Relaxed structures: P21/c La2SiO5(010) on R-3m RbYS2(10-14)

3 cells of La2SiO5(010) on 5 of RbYS2(10-14), with [101] along [3-2-1-1]; the film is strained by +1.8% and −3.9% in the plane and +1.8% along its normal. The learned potential PET-MAD placed the film on the substrate, for up to three pairs of terminations. DFT then relaxed up to 6 Å on each side of the interface, with the rest of the substrate held and the rest of the film rigid, and the same atoms of each slab alone.

The interface (60 La, 150 O, 35 Rb, 70 S, 30 Si and 35 Y atoms), relaxed in r2SCAN+rVV10:
380
Lattice="4.0475 8.9362 0 -16.1899 8.9362 0 0 0 53.76" pbc="T T F"
Rb -12.137 6.787 7.382
Rb -8.089 6.787 7.382
Rb -4.042 6.787 7.382
Rb 0.006 6.787 7.382
S -14.164 9.468 7.424
S -10.117 9.468 7.424
S -6.069 9.468 7.424
S -2.022 9.468 7.424
S 2.026 9.468 7.424
Rb -12.137 15.723 7.382
S -6.07 4.167 7.848
S -2.022 4.167 7.848
S -14.165 13.103 7.848
S -10.117 13.103 7.848
S -6.07 13.103 7.848
Y -4.048 2.256 7.858
Y 0 2.256 7.858
Y -12.143 11.192 7.858
Y -8.095 11.192 7.858
Y -4.048 11.192 7.858
S -4.047 2.355 10.497
S 0.001 2.355 10.497
S -12.142 11.291 10.497
S -8.094 11.291 10.497
S -4.047 11.291 10.497
Y -6.072 4.265 10.606
Y -2.025 4.265 10.606
Rb -14.164 8.656 10.599
Rb -10.117 8.656 10.599
Rb -6.069 8.656 10.599
Rb -2.022 8.656 10.599
Rb 2.026 8.656 10.599
Y -14.167 13.201 10.606
Y -10.119 13.201 10.606
Y -6.072 13.201 10.606
S -8.095 6.103 10.82
S -4.048 6.103 10.82
S 0 6.103 10.82
S -12.143 15.039 10.82
S -8.095 15.039 10.82
S -6.071 4.202 13.387
S -2.024 4.202 13.387
S -14.166 13.138 13.387
S -10.119 13.138 13.387
S -6.071 13.138 13.387
Rb 0 1.603 13.611
Y -8.095 6.071 13.611
Y -4.048 6.071 13.611
Y 0 6.071 13.611
Rb -12.143 10.54 13.611
Rb -8.095 10.54 13.611
Rb -4.047 10.54 13.611
Rb 0 10.54 13.611
Y -12.143 15.008 13.611
Y -8.095 15.008 13.611
S -14.166 7.941 13.835
S -10.119 7.941 13.835
S -6.071 7.941 13.835
S -2.024 7.941 13.835
S 2.024 7.941 13.835
S -8.095 6.035 16.375
S -4.048 6.035 16.375
S 0 6.035 16.375
S -12.143 14.971 16.375
S -8.095 14.971 16.375
Rb -6.071 3.437 16.599
Rb -2.024 3.437 16.599
Y -14.166 7.905 16.599
Y -10.119 7.905 16.599
Y -6.071 7.905 16.599
Y -2.024 7.905 16.599
Y 2.024 7.905 16.599
Rb -14.166 12.373 16.599
Rb -10.119 12.373 16.599
Rb -6.071 12.373 16.599
S 0 0.838 16.822
S -12.143 9.774 16.822
S -8.095 9.774 16.822
S -4.048 9.774 16.822
S 0 9.774 16.822
S -14.166 7.868 19.362
S -10.119 7.868 19.362
S -6.071 7.868 19.362
S -2.024 7.868 19.362
S 2.024 7.868 19.362
Y 0 0.802 19.586
Rb -8.095 5.27 19.586
Rb -4.048 5.27 19.586
Rb 0 5.27 19.586
Y -12.143 9.738 19.586
Y -8.095 9.738 19.586
Y -4.047 9.738 19.586
Y 0 9.738 19.586
Rb -12.143 14.206 19.586
Rb -8.095 14.206 19.586
S -2.024 2.671 19.81
S -14.166 11.607 19.81
S -10.119 11.607 19.81
S -6.071 11.607 19.81
S -2.024 11.607 19.81
S -12.147 9.695 22.331
S -0.028 9.702 22.328
S 0.029 0.769 22.357
S -8.114 9.69 22.364
S -4.037 9.692 22.388
Y -2.024 2.594 22.544
Rb -10.07 7.087 22.527
Rb -2.046 7.083 22.461
Y -10.146 11.565 22.544
Rb 2.067 7.154 22.632
Y -6.069 11.5 22.587
Y -14.153 11.558 22.577
Y -2.026 11.59 22.622
S -8.096 13.434 22.634
S -4.063 4.486 22.735
S 0.037 4.5 22.681
Rb -6.112 7.106 22.707
Rb -10.152 16.081 22.678
S -12.158 13.449 22.816
S -4.081 13.367 22.93
S -1.943 2.573 25.223
Y -8.145 13.45 25.231
Y -0.045 4.529 25.297
S -10.105 11.621 25.26
Rb -0.019 8.94 25.399
Rb -12.115 9.185 25.417
S -6.263 11.464 25.44
Y -3.885 4.556 25.488
S -1.923 6.372 25.547
S -14.187 11.596 25.466
S -10.321 6.336 25.645
S -1.915 11.608 25.567
Y -12.097 13.477 25.643
Rb -3.868 9.103 25.659
Y -4.205 13.384 25.774
S -6.117 6.279 25.94
S 1.93 6.35 25.851
Rb -8.401 8.902 25.974
S -9.956 15.252 26.07
Rb -16.05 9.064 26.406
O -3.299 4.101 27.564
O -12.176 12.954 27.752
O -4.895 13.112 27.817
La -12.057 7.417 28.279
O -11.385 9.743 28.31
O -4.684 9.82 28.342
La -5.397 7.537 28.422
La 1.511 7.676 28.526
O -0.57 8.714 28.494
La -0.365 10.982 28.482
O -13.949 8.749 28.637
O 1.836 10.099 28.62
O -12.558 15.559 28.586
O -3.307 6.593 28.661
O -9.842 6.662 28.692
O -7.285 8.815 28.696
La -6.746 11.011 28.708
La -13.503 10.976 28.817
Si -3.104 5.009 28.88
Si -12.396 13.997 28.954
Si -5.538 14.027 28.963
O 0.238 2.051 29.205
O -9.185 11.064 29.215
O -2.535 11.044 29.34
O -6.938 13.336 29.504
Si -10.559 10.279 29.628
Si -3.906 10.265 29.717
Si -1.132 1.405 29.829
O -1.741 4.97 29.78
O -13.68 13.385 29.779
O -4.241 4.335 29.859
O -11.198 14.047 30.074
La -1.663 7.527 30.234
O -8.574 5.13 30.253
O 0.587 6.634 30.346
O -8.781 15.521 30.298
La -11.036 16.508 30.302
O -6.162 6.576 30.372
La -8.395 7.619 30.391
O 3.021 8.802 30.443
O -11.506 11.343 30.444
O -4.856 11.303 30.537
O -3.724 8.872 30.565
O -10.396 8.954 30.599
La -9.12 13.077 30.606
La -6.456 4.146 30.698
La 0.291 4.118 30.678
O -1.599 2.405 31.02
O -14.293 11.273 31.432
O -0.803 11.265 31.443
O -7.585 11.316 31.464
La -3.024 4.106 32.049
La -12.467 13.092 32.05
La -5.753 13.09 32.109
O -2.754 6.583 32.238
La -4.942 7.503 32.249
La -11.7 7.551 32.236
O -13.889 8.716 32.215
O -7.118 8.729 32.23
O -0.406 8.698 32.214
La 1.777 7.513 32.275
O -12.221 15.548 32.299
O -9.555 6.621 32.356
O -5.123 5.001 32.703
O 1.633 5.006 32.704
Si -14.066 10.274 32.667
Si -7.322 10.285 32.667
Si -0.571 10.259 32.664
O -7.834 13.963 32.681
O -7.519 4.21 32.988
O -0.773 4.263 32.991
O -10.201 13.141 32.966
O -3.372 1.929 33.535
O -12.816 10.865 33.535
O -6.07 10.865 33.535
O -15.247 10.185 33.804
O -8.501 10.185 33.804
O -1.755 10.185 33.804
Si -6.276 4.904 33.857
Si 0.47 4.904 33.857
Si -8.974 13.84 33.857
La -8.618 7.702 34.202
La -1.872 7.702 34.202
O -10.826 8.585 34.235
O -4.08 8.585 34.235
O 2.665 8.585 34.235
La -11.316 16.638 34.202
O -6.444 6.479 34.289
O 0.302 6.479 34.289
O -9.142 15.415 34.289
La -1.155 2.129 34.463
La -10.599 11.065 34.463
La -3.853 11.065 34.463
O -6.043 3.927 35.108
O 0.703 3.927 35.108
O -8.741 12.863 35.108
O -2.67 3.927 35.229
O -12.114 12.863 35.229
O -5.368 12.863 35.229
La -13.972 11.065 35.875
La -7.226 11.065 35.875
La -0.48 11.065 35.875
O -9.818 6.479 36.049
O -3.072 6.479 36.049
O -12.516 15.415 36.049
La -11.991 7.702 36.135
La -5.245 7.702 36.135
La 1.501 7.702 36.135
O -14.2 8.584 36.102
O -7.454 8.584 36.102
O -0.708 8.584 36.102
Si -2.903 4.904 36.48
O -11.874 10.185 36.533
O -5.128 10.185 36.533
O 1.617 10.185 36.533
Si -12.347 13.84 36.48
Si -5.602 13.84 36.48
O 0.001 1.929 36.802
O -9.443 10.865 36.802
O -2.697 10.865 36.802
O -4.151 4.302 37.352
O -13.595 13.239 37.352
O -6.849 13.239 37.352
O -8.466 4.983 37.62
O -1.721 4.983 37.62
O -11.165 13.92 37.62
Si -1.247 1.328 37.674
Si -10.691 10.264 37.674
Si -3.946 10.264 37.674
La -8.35 7.466 38.019
La -1.604 7.466 38.019
La -11.048 16.403 38.019
O -6.141 6.584 38.052
O 0.605 6.584 38.052
O -10.523 8.69 38.106
O -3.778 8.69 38.106
O 2.968 8.69 38.106
O -8.839 15.52 38.052
La -6.369 4.104 38.28
La 0.377 4.104 38.28
La -9.067 13.04 38.28
O -1.481 2.306 38.924
O -10.925 11.242 38.924
O -4.179 11.242 38.924
O -14.297 11.242 39.047
O -7.552 11.242 39.047
O -0.806 11.243 39.047
La -2.996 4.104 39.693
La -12.44 13.04 39.693
La -5.694 13.04 39.693
O -9.514 6.584 39.92
O -2.769 6.584 39.92
O -13.896 8.69 39.865
O -7.151 8.69 39.865
O -0.405 8.69 39.865
O -12.213 15.52 39.92
La -11.723 7.467 39.952
La -4.977 7.467 39.952
La 1.769 7.467 39.952
Si -14.064 10.265 40.298
Si -7.318 10.265 40.298
Si -0.573 10.265 40.298
O -5.093 4.983 40.352
O 1.653 4.983 40.352
O -7.792 13.919 40.352
O -7.524 4.303 40.619
O -0.778 4.303 40.619
O -10.222 13.239 40.619
O -3.39 1.998 41.175
O -12.834 10.934 41.175
O -6.088 10.934 41.175
O -15.228 10.15 41.438
O -8.482 10.15 41.438
O -1.736 10.15 41.438
Si -6.277 4.899 41.484
Si 0.468 4.899 41.484
Si -8.976 13.836 41.484
O -6.441 6.45 41.95
O 0.305 6.45 41.95
La -8.641 7.647 41.9
La -1.895 7.647 41.9
O -10.834 8.561 41.883
O -4.088 8.561 41.883
O 2.658 8.561 41.883
O -9.139 15.386 41.95
La -11.34 16.584 41.9
La -1.129 2.067 42.101
La -10.574 11.003 42.101
La -3.828 11.003 42.101
O -6.027 3.873 42.684
O 0.719 3.873 42.684
O -8.725 12.81 42.684
O -2.17 3.888 43.473
La -13.9 10.998 43.483
La -7.154 10.998 43.483
La -0.408 10.998 43.483
O -11.614 12.824 43.473
O -4.869 12.824 43.473
O -9.859 6.382 43.772
O -3.113 6.382 43.772
O -14.259 8.529 43.818
O -7.513 8.529 43.818
O -0.767 8.529 43.818
O -12.557 15.319 43.772
La -11.97 7.657 43.923
La -5.224 7.657 43.923
La 1.521 7.657 43.923
O -11.853 10.108 44.224
O -5.107 10.108 44.224
O 1.638 10.108 44.224
O 0.078 1.76 44.264
O -9.366 10.696 44.264
O -2.62 10.696 44.264
Si -3.021 4.866 44.464
Si -12.465 13.803 44.464
Si -5.719 13.803 44.464
O -4.398 4.118 44.848
O -13.842 13.055 44.848
O -7.097 13.055 44.848
La -6.788 4.184 45.233
La -0.042 4.184 45.233
La -9.487 13.12 45.233
Si -1.144 1.284 45.29
Si -10.588 10.22 45.29
Si -3.843 10.22 45.29
O -6.401 6.476 45.512
O 0.344 6.476 45.512
O -9.1 15.413 45.512
La -8.399 7.492 45.717
La -1.654 7.492 45.717
O -10.421 8.67 45.73
O -3.675 8.67 45.73
O 3.071 8.67 45.73
La -11.098 16.428 45.717
O -8.887 5.228 45.789
O -2.142 5.228 45.789
O -11.586 14.164 45.789
O -1.146 2.431 46.383
O -10.59 11.367 46.383
O -3.844 11.367 46.383

The strained slab of P21/c La2SiO5(010) alone (60 La, 150 O and 30 Si atoms), relaxed in r2SCAN+rVV10:
240
Lattice="4.0475 8.9362 0 -16.1899 8.9362 0 0 0 32" pbc="T T F"
O -3.011 3.802 6.69
O -12.455 12.739 6.689
O -5.711 12.739 6.689
O -9.926 6.501 7.336
O -3.18 6.501 7.335
O -11.451 9.928 7.291
O -4.705 9.928 7.29
O 2.04 9.928 7.292
O -12.624 15.438 7.336
La -11.944 7.681 7.37
La -5.198 7.681 7.37
La 1.548 7.681 7.371
O -13.946 8.71 7.592
O -7.2 8.71 7.592
O -0.455 8.71 7.592
Si -3.015 4.951 7.783
La -13.545 10.989 7.85
Si -12.46 13.887 7.783
Si -5.715 13.887 7.782
La -6.8 10.988 7.85
La -0.054 10.989 7.851
O 0.239 2.125 8.224
O -9.206 11.062 8.225
O -2.46 11.062 8.225
Si -1.134 1.367 8.62
Si -10.578 10.303 8.62
Si -3.833 10.303 8.619
O -4.237 4.477 8.81
O -8.495 5.058 8.848
O -1.749 5.059 8.85
O -13.682 13.413 8.81
O -6.936 13.414 8.81
O -11.194 13.995 8.85
O -6.103 6.63 9.249
O 0.643 6.63 9.249
La -8.375 7.506 9.158
La -1.629 7.506 9.158
O -8.801 15.566 9.249
La -11.073 16.442 9.158
O -10.472 8.802 9.333
O -3.726 8.802 9.332
O 3.02 8.802 9.334
O -1.996 2.344 9.6
La -6.45 4.166 9.596
La 0.296 4.165 9.597
O -11.442 11.279 9.6
O -4.697 11.279 9.599
La -9.148 13.102 9.597
O -14.314 11.292 10.386
O -7.568 11.293 10.386
O -0.822 11.293 10.386
La -3.035 4.162 10.979
La -12.48 13.098 10.978
La -5.734 13.098 10.978
O -13.899 8.715 11.117
O -7.153 8.715 11.117
O -0.407 8.715 11.117
O -9.515 6.61 11.196
O -2.769 6.61 11.197
La -11.709 7.518 11.171
La -4.963 7.518 11.171
La 1.783 7.518 11.171
O -12.213 15.546 11.197
O -5.123 5.023 11.634
O 1.623 5.022 11.634
Si -14.068 10.265 11.592
Si -7.323 10.266 11.592
Si -0.577 10.265 11.592
O -7.821 13.959 11.634
O -7.512 4.221 11.9
O -0.767 4.221 11.901
O -10.211 13.157 11.901
O -3.378 1.927 12.46
O -12.822 10.863 12.46
O -6.076 10.863 12.46
O -15.253 10.183 12.728
O -8.507 10.183 12.728
O -1.761 10.183 12.728
Si -6.282 4.902 12.782
Si 0.464 4.902 12.782
Si -8.98 13.838 12.782
La -8.624 7.7 13.127
La -1.878 7.7 13.127
La -11.322 16.636 13.127
O -6.45 6.477 13.213
O 0.296 6.477 13.213
O -10.832 8.582 13.159
O -4.086 8.582 13.159
O 2.659 8.582 13.159
O -9.148 15.413 13.213
La -1.161 2.127 13.387
La -10.605 11.063 13.387
La -3.859 11.063 13.387
O -6.049 3.925 14.033
O 0.697 3.925 14.033
O -8.747 12.861 14.033
O -2.676 3.925 14.153
O -12.12 12.861 14.153
O -5.374 12.861 14.153
La -13.978 11.063 14.8
La -7.232 11.063 14.8
La -0.486 11.063 14.8
O -9.823 6.477 14.973
O -3.078 6.477 14.973
O -14.206 8.582 15.027
O -7.46 8.582 15.027
O -0.714 8.582 15.027
O -12.522 15.413 14.973
La -11.996 7.7 15.06
La -5.251 7.7 15.06
La 1.495 7.7 15.06
Si -2.909 4.902 15.405
Si -12.353 13.838 15.405
Si -5.608 13.838 15.405
O -11.88 10.183 15.458
O -5.134 10.183 15.458
O 1.612 10.183 15.458
O -0.005 1.927 15.726
O -9.449 10.863 15.726
O -2.703 10.863 15.726
O -4.157 4.3 16.277
O -13.601 13.236 16.277
O -6.855 13.236 16.277
O -8.472 4.981 16.545
O -1.727 4.981 16.545
O -11.171 13.918 16.545
Si -1.253 1.326 16.598
Si -10.697 10.262 16.598
Si -3.952 10.262 16.598
La -8.356 7.464 16.944
La -1.61 7.464 16.944
La -11.054 16.401 16.944
O -6.147 6.582 16.976
O 0.599 6.582 16.976
O -10.529 8.688 17.03
O -3.784 8.688 17.03
O 2.962 8.688 17.03
O -8.845 15.518 16.976
La -6.375 4.102 17.205
La 0.371 4.102 17.205
La -9.073 13.038 17.205
O -1.487 2.304 17.849
O -10.931 11.24 17.849
O -4.185 11.24 17.849
O -14.303 11.24 17.972
O -7.558 11.24 17.972
O -0.812 11.24 17.972
La -3.002 4.102 18.618
La -12.446 13.038 18.618
La -5.7 13.038 18.618
O -9.52 6.582 18.845
O -2.775 6.582 18.845
O -13.902 8.688 18.79
O -7.157 8.688 18.79
O -0.411 8.688 18.79
O -12.219 15.518 18.845
La -11.729 7.465 18.877
La -4.983 7.465 18.877
La 1.763 7.465 18.877
Si -14.07 10.262 19.222
Si -7.324 10.262 19.222
Si -0.579 10.262 19.222
O -5.099 4.981 19.276
O 1.646 4.981 19.276
O -7.798 13.917 19.276
O -7.53 4.301 19.544
O -0.784 4.301 19.544
O -10.228 13.237 19.544
O -3.396 1.996 20.1
O -12.84 10.932 20.1
O -6.094 10.932 20.1
Si -6.284 4.897 20.409
Si 0.462 4.897 20.409
O -15.234 10.148 20.363
O -8.488 10.148 20.363
O -1.742 10.148 20.363
Si -8.982 13.834 20.409
La -8.647 7.645 20.825
La -1.901 7.645 20.825
O -10.84 8.559 20.808
O -4.094 8.559 20.808
O 2.652 8.559 20.808
La -11.346 16.581 20.825
O -6.447 6.448 20.874
O 0.299 6.448 20.874
O -9.145 15.384 20.874
La -1.135 2.065 21.026
La -10.58 11.001 21.026
La -3.834 11.001 21.026
O -6.033 3.871 21.609
O 0.713 3.871 21.609
O -8.731 12.807 21.609
O -2.176 3.886 22.397
La -13.906 10.996 22.407
La -7.16 10.996 22.407
La -0.414 10.996 22.407
O -11.62 12.822 22.397
O -4.875 12.822 22.397
O -9.865 6.38 22.697
O -3.119 6.38 22.697
O -14.265 8.527 22.743
O -7.519 8.527 22.743
O -0.773 8.527 22.743
O -12.563 15.316 22.697
La -11.976 7.655 22.848
La -5.23 7.655 22.848
La 1.515 7.655 22.848
O -11.859 10.106 23.149
O -5.113 10.106 23.149
O 1.632 10.106 23.149
O 0.072 1.757 23.189
O -9.372 10.694 23.189
O -2.626 10.694 23.189
Si -3.027 4.864 23.388
Si -12.471 13.8 23.388
Si -5.725 13.8 23.388
O -4.404 4.116 23.773
O -13.848 13.053 23.773
O -7.103 13.053 23.773
Si -1.15 1.282 24.215
La -6.794 4.182 24.158
La -0.048 4.182 24.158
Si -10.595 10.218 24.215
Si -3.849 10.218 24.215
La -9.493 13.118 24.158
O -6.407 6.474 24.436
O 0.339 6.474 24.436
O -9.106 15.411 24.436
La -8.405 7.49 24.642
La -1.66 7.49 24.642
La -11.104 16.426 24.642
O -8.893 5.226 24.713
O -2.148 5.226 24.713
O -10.427 8.668 24.655
O -3.681 8.668 24.655
O 3.065 8.668 24.655
O -11.592 14.162 24.713
O -1.152 2.429 25.307
O -10.596 11.365 25.307
O -3.85 11.365 25.307
